Relaxed point defects in Hf3GeO8 (I-42m)

Each is one defect in a periodic cell, named by the atoms that it adds and removes. Nearby atoms may have rearranged, and its site needn't be the most stable one. Unless it was free, the lattice is the bulk crystal's, which may come from another functional.

N in place of one O atom (Ge5Hf15NO39, charge +1), loosely relaxed in r2SCAN:
60
Lattice="7.4762 2.4921 -5.2207 -2.4921 7.4762 -5.2207 7.4762 2.4921 5.2207" pbc="T T T"
O 3.942 8.97 -8.767
Hf 4.967 7.489 -7.84
Hf 7.519 9.945 -7.848
O 6.498 8.451 -6.923
O 1.408 8.498 -6.848
O 6.041 6.063 -6.212
O 8.892 8.839 -6.201
O 3.887 8.888 -6.166
Ge 4.976 4.977 -5.251
Hf 7.47 7.463 -5.268
Hf 2.523 7.462 -5.235
Ge 9.926 9.929 -5.228
Hf 12.362 12.373 -5.204
O 6.028 3.884 -4.306
O -1.126 6.022 -4.292
O 3.904 6.065 -4.328
O 6.096 8.909 -4.319
O 11.031 8.855 -4.328
O 8.849 11.016 -4.29
O 8.919 6.204 -4.232
N 8.595 3.59 -3.743
O 3.459 3.478 -3.588
O 1.5 6.449 -3.596
O 6.494 6.497 -3.602
O 3.559 8.468 -3.552
O 8.485 8.478 -3.605
Hf 7.468 5.008 -2.651
Hf 7.518 9.922 -2.678
Hf 4.937 2.5 -2.598
Hf 2.477 4.959 -2.614
Hf 5.029 7.485 -2.616
Hf 9.942 7.47 -2.605
O 1.001 3.899 -1.656
O 5.973 4.008 -1.707
O 3.999 5.973 -1.722
O 8.965 5.968 -1.655
O 10.923 9.005 -1.711
O 5.981 9.059 -1.67
O 10.965 3.979 -1.649
O 8.54 3.55 -1.001
O 3.592 3.593 -0.972
O 6.362 6.444 -0.976
O 11.384 6.392 -0.989
O 8.563 8.538 -0.974
O 3.524 8.539 -0.947
Hf 5.001 5.027 -0.071
O 1.41 1.362 0.028
Ge 7.467 2.491 -0.018
Hf 9.952 4.975 -0.01
Ge 7.466 7.492 -0.022
Ge 2.745 2.705 0.31
O 6.404 3.607 0.904
O 8.49 6.362 0.923
O 3.759 1.42 1.014
O 3.912 3.879 1.584
O 5.885 5.965 1.616
O 8.985 4.02 1.775
Hf 7.387 5.032 2.52
Hf 5.025 2.443 2.638
O 6.571 3.485 3.544

N in place of one O atom (Ge5Hf15NO39, charge +3), loosely relaxed in r2SCAN:
60
Lattice="7.4762 2.4921 -5.2207 -2.4921 7.4762 -5.2207 7.4762 2.4921 5.2207" pbc="T T T"
O 3.983 9.037 -8.857
Hf 7.523 9.921 -7.96
Hf 4.929 7.54 -7.851
O 1.525 8.434 -6.902
O 6.478 8.537 -6.921
O 3.869 8.751 -6.257
O 6.092 6.071 -6.221
O 8.962 8.856 -6.219
Ge 4.989 5.038 -5.258
Hf 2.486 7.388 -5.283
Hf 7.559 7.515 -5.313
Ge 9.946 9.996 -5.253
O 6.662 9.298 -4.461
O 8.812 5.975 -4.3
O -1.028 6.137 -4.35
O 3.923 6.104 -4.299
O 11.126 9.019 -4.335
O 8.892 11.056 -4.269
O 6.05 4.035 -4.207
O 3.735 8.736 -3.772
O 1.588 6.487 -3.605
O 6.459 6.723 -3.639
O 8.611 8.392 -3.557
O 3.467 3.435 -3.539
O 8.438 3.481 -3.475
O 11.358 6.488 -3.524
Hf 7.394 5.094 -2.791
Hf 4.978 2.459 -2.635
Hf 2.484 4.954 -2.632
Hf 4.901 7.466 -2.589
Hf 7.579 9.812 -2.552
Hf 9.914 7.355 -2.494
O 1.004 3.974 -1.682
O 10.866 3.963 -1.669
O 4.039 5.881 -1.719
O 10.964 8.899 -1.686
O 5.93 8.992 -1.746
O 8.902 5.769 -1.611
O 6.278 3.776 -1.49
O 3.508 8.541 -1.076
O 1.454 1.397 -0.985
O 6.338 6.39 -1.003
O 8.523 8.481 -0.966
O 3.635 3.549 -0.917
O 11.377 6.369 -0.898
Ge 6.871 2.634 -0.052
Hf 0.033 0.027 -0.029
Ge 2.517 2.47 -0.004
Hf 10.058 5.013 0.017
Ge 7.425 7.397 0.012
Hf 4.867 5.101 0.057
N 8.701 3.039 0.298
O 3.622 1.386 0.928
O 8.572 6.369 0.935
O 6.181 3.774 1.09
O 8.806 3.837 1.517
O 6.006 6.126 1.624
Hf 4.941 2.503 2.627
Hf 7.337 5.037 2.654
O 6.431 3.511 3.623

N in place of one O atom (Ge5Hf15NO39, atomic moments summing to 0.7 μB), loosely relaxed in r2SCAN:
60
Lattice="7.4762 2.4921 -5.2207 -2.4921 7.4762 -5.2207 7.4762 2.4921 5.2207" pbc="T T T"
O 4.011 8.979 -8.779
Hf 7.541 9.925 -7.909
Hf 4.995 7.474 -7.838
O 1.49 8.457 -6.907
O 6.458 8.545 -6.871
O 6.056 6.09 -6.171
O 3.86 8.862 -6.163
O 8.875 8.896 -6.181
Ge 5 4.98 -5.234
Hf 2.497 7.459 -5.247
Hf 7.468 7.475 -5.219
Ge 4.948 9.921 -5.217
Ge 9.963 9.965 -5.241
O 6.09 3.9 -4.31
O -1.063 6.045 -4.289
O 3.918 6.06 -4.305
O 8.875 6.059 -4.295
O 6.032 8.852 -4.269
O 11.046 8.887 -4.305
O 8.894 11.057 -4.305
O 3.497 3.483 -3.561
O 1.537 6.449 -3.591
O 6.492 6.491 -3.559
O 3.459 8.441 -3.551
O 8.46 8.476 -3.58
O 8.487 3.458 -3.549
Hf 4.981 2.473 -2.625
Hf 2.511 4.958 -2.608
Hf 7.484 4.954 -2.616
Hf 4.987 7.463 -2.629
Hf 9.961 7.479 -2.639
Hf 7.463 9.961 -2.612
O 0.961 4.019 -1.688
O 5.907 4.015 -1.705
O 10.91 3.987 -1.702
O 3.98 5.981 -1.672
O 8.974 6.013 -1.68
O 5.962 8.972 -1.668
O 10.953 8.976 -1.696
O 11.402 6.39 -0.957
O 8.544 8.564 -0.955
O 1.394 1.412 -0.935
O 3.538 3.574 -0.945
N 8.432 3.682 -0.906
O 6.384 6.382 -0.939
O 3.552 8.579 -0.942
Ge 2.482 2.481 0.001
Hf 4.972 4.976 -0.017
Hf 9.994 5.004 -0.015
Ge 7.483 7.457 -0.026
Hf 4.988 9.961 -0.007
O 3.568 1.381 0.909
O 6.352 3.539 0.938
O 8.556 6.377 0.919
O 3.979 3.982 1.648
O 8.991 4.004 1.678
O 5.964 5.957 1.662
Hf 4.988 2.492 2.603
Hf 7.48 4.986 2.603
O 6.493 3.481 3.54

N in place of one O atom (Ge5Hf15NO39, charge +2, atomic moments summing to 0.7 μB), loosely relaxed in r2SCAN:
60
Lattice="7.4762 2.4921 -5.2207 -2.4921 7.4762 -5.2207 7.4762 2.4921 5.2207" pbc="T T T"
O 4.039 8.988 -8.783
Hf 7.561 9.91 -7.943
Hf 5.018 7.491 -7.805
O 1.455 8.389 -6.921
O 6.484 8.563 -6.881
O 6.094 6.115 -6.177
O 3.781 8.795 -6.18
O 8.935 8.885 -6.197
Hf 2.472 7.389 -5.271
Hf 7.497 7.524 -5.272
Ge 5.059 5.018 -5.208
Ge 9.96 9.981 -5.224
Ge 4.664 9.744 -4.944
O 6.154 3.978 -4.251
O 8.892 6.04 -4.315
O -1.015 6.075 -4.297
O 3.96 6.082 -4.273
O 11.053 8.911 -4.279
O 6.122 8.953 -4.321
O 8.95 11.108 -4.262
O 8.538 3.475 -3.579
O 1.61 6.484 -3.576
O 6.521 6.576 -3.583
O 8.477 8.507 -3.611
O 3.621 8.584 -3.622
O 3.543 3.483 -3.517
O 11.403 6.509 -3.493
Hf 7.608 5.079 -2.787
Hf 7.396 9.962 -2.674
Hf 4.969 2.35 -2.607
Hf 2.532 4.973 -2.597
Hf 5 7.423 -2.578
Hf 9.92 7.53 -2.599
O 1.024 4.002 -1.676
O 10.995 8.937 -1.665
O 5.96 8.966 -1.674
O 6.279 3.855 -1.605
O 10.791 3.969 -1.617
O 4.064 5.897 -1.646
O 9.029 5.957 -1.649
N 7.557 3.617 -1.08
O 1.44 1.424 -0.985
O 8.574 8.497 -0.969
O 3.529 8.556 -0.983
O 3.692 3.516 -0.917
O 6.39 6.364 -0.947
O 11.486 6.353 -0.881
Hf 0.027 0.012 -0.004
Ge 2.542 2.463 -0.012
Ge 7.479 7.435 -0.022
Hf 4.931 5.037 0.106
Hf 10.065 5.111 0.059
O 3.622 1.386 0.943
O 8.609 6.427 0.943
O 6.223 3.582 1.062
O 8.934 3.994 1.53
O 6.007 6.015 1.67
Hf 7.49 4.987 2.616
Hf 4.94 2.531 2.679
O 6.508 3.489 3.58

N in place of one O atom (Ge12Hf36NO95, charge -1), loosely relaxed in r2SCAN:
144
Lattice="7.4762 7.4762 5.2207 7.4762 -7.4762 -5.2207 -4.9841 4.9841 -10.4413" pbc="T T T"
O 3.508 -1.484 -14.085
Hf 2.537 -0.068 -13.008
O 4 1.042 -12.127
N 3.595 -1.393 -11.454
O 1.392 1.418 -11.354
O 6.4 1.414 -11.409
O -1.421 3.583 -11.355
O 3.56 3.6 -11.364
O 8.557 3.565 -11.375
Ge 2.522 -2.463 -10.487
Hf 4.945 -0.041 -10.493
Ge 7.467 2.477 -10.453
Ge 2.491 2.496 -10.44
Hf -0.011 4.98 -10.424
O 6.395 -1.42 -9.505
O 3.565 1.408 -9.508
O 8.558 1.406 -9.518
O 1.409 3.576 -9.501
O 6.397 3.571 -9.519
O 5.961 -4.009 -8.759
O 3.998 -0.987 -8.754
O 0.972 0.981 -8.761
O 5.976 0.986 -8.77
O 4.003 3.994 -8.769
O 8.99 3.998 -8.762
O 1.002 5.971 -8.772
O 5.967 5.963 -8.768
O -0.993 4.011 -8.75
Hf 0.013 7.486 -7.851
Hf 4.982 -2.491 -7.83
Hf 2.487 0.001 -7.835
Hf 7.458 -0.013 -7.837
Hf -0.023 2.503 -7.828
Hf 4.984 2.472 -7.842
Hf 9.962 2.481 -7.83
Hf -2.553 5.022 -7.785
Hf 2.495 4.975 -7.826
Hf 7.474 4.974 -7.83
Hf 4.993 7.47 -7.825
O 3.484 -3.48 -6.884
O 1.512 -1.509 -6.888
O 6.488 -1.519 -6.883
O 3.478 1.5 -6.891
O 8.457 1.488 -6.895
O 11.488 3.427 -6.902
O 1.503 3.469 -6.891
O 6.479 3.468 -6.895
O -1.446 6.488 -6.905
O 3.48 6.489 -6.895
O 8.415 6.503 -6.899
O 1.519 8.454 -6.897
O 6.48 8.466 -6.876
O 6.065 1.07 -6.151
O 11.049 1.063 -6.151
O 3.887 3.901 -6.152
O 6.074 -3.917 -6.139
O 3.905 -1.09 -6.139
O 8.891 -1.105 -6.15
O 1.088 1.073 -6.147
O -1.079 3.885 -6.135
O 8.873 3.889 -6.142
O 1.107 6.046 -6.146
O 6.051 6.062 -6.149
O 3.901 8.885 -6.147
Hf 2.502 -2.495 -5.214
Hf 7.478 -2.513 -5.202
Ge 0.003 -0.004 -5.218
Ge 4.991 -0.011 -5.212
Ge 9.962 -0.013 -5.222
Hf 2.489 2.481 -5.225
Hf 7.482 2.49 -5.227
Hf 12.451 2.491 -5.217
Ge 0 4.981 -5.221
Ge 4.975 4.975 -5.221
Hf 2.492 7.47 -5.22
Hf 7.477 7.469 -5.211
Ge 4.978 9.97 -5.209
O 8.916 -3.888 -4.305
O 6.071 -1.097 -4.282
O 11.056 -1.088 -4.294
O 3.901 1.071 -4.288
O 8.887 1.077 -4.294
O 1.081 3.895 -4.286
O 6.057 3.891 -4.294
O 11.017 3.872 -4.284
O 8.859 6.035 -4.283
O 3.89 6.055 -4.29
O 6.056 8.887 -4.274
O 3.875 11.034 -4.29
O 1.507 1.495 -3.56
O 6.486 1.492 -3.553
O 3.476 3.469 -3.553
O 6.51 -3.494 -3.53
O 3.489 -1.521 -3.536
O 8.469 -1.499 -3.548
O 11.476 1.492 -3.549
O 8.434 3.449 -3.533
O 1.504 6.487 -3.547
O 6.476 6.484 -3.549
O 3.472 8.448 -3.547
Hf 5.013 -2.517 -2.602
Hf 9.989 -2.487 -2.631
Hf 2.505 -0.006 -2.614
Hf 7.477 -0.003 -2.601
Hf 12.467 -0.005 -2.612
Hf 0.007 2.485 -2.616
Hf 4.991 2.489 -2.614
Hf 9.975 2.504 -2.623
Hf 2.49 4.98 -2.612
Hf 7.492 4.988 -2.621
Hf 4.983 7.479 -2.604
O 0.988 -0.988 -1.677
O 5.966 -0.987 -1.664
O 10.952 -0.976 -1.677
O 4.006 0.981 -1.674
O 8.986 0.994 -1.675
O 13.971 0.979 -1.672
O 0.984 3.992 -1.676
O 5.979 3.997 -1.679
O 4.003 5.962 -1.676
O 5.975 8.967 -1.658
O 1.419 1.411 -0.968
O 6.396 1.41 -0.934
O 11.383 1.41 -0.93
O 3.58 3.57 -0.949
O 8.569 3.576 -0.927
O 6.4 6.39 -0.93
Hf 9.969 0.002 -0.002
Ge 2.495 2.485 -0.016
Ge 7.485 2.487 -0.008
Ge 12.469 2.478 0.014
Hf 4.994 4.98 -0.013
O 3.597 1.43 0.918
O 8.565 1.408 0.928
O 13.534 1.376 0.932
O 6.409 3.576 0.923
O 11.386 3.564 0.941
O 8.561 6.385 0.932
O 6.395 8.55 0.937
O 4.018 4.005 1.647
O 8.992 3.993 1.676
O 5.977 5.966 1.669
Hf 7.484 4.979 2.607
Hf 7.477 7.468 5.211
